Relaxed structures from a DFT study of Sc3P (Pnma)

They can include metastable forms and reference structures, such as a clean host or a free molecule. Learned potentials proposed many of the starting structures, and made any amorphous part.

A crystal (Sc3P), relaxed in rev-vdW-DF2:
{"group": "Pnma", "cell": {"a": 6.784, "b": 8.363, "c": 5.69}, "sites": [["P", "4c", 0.1237, 0.75, 0.9269], ["Sc", "4c", 0.0253, 0.25, 0.6349], ["Sc", "8d", 0.1766, 0.0489, 0.1495]]}
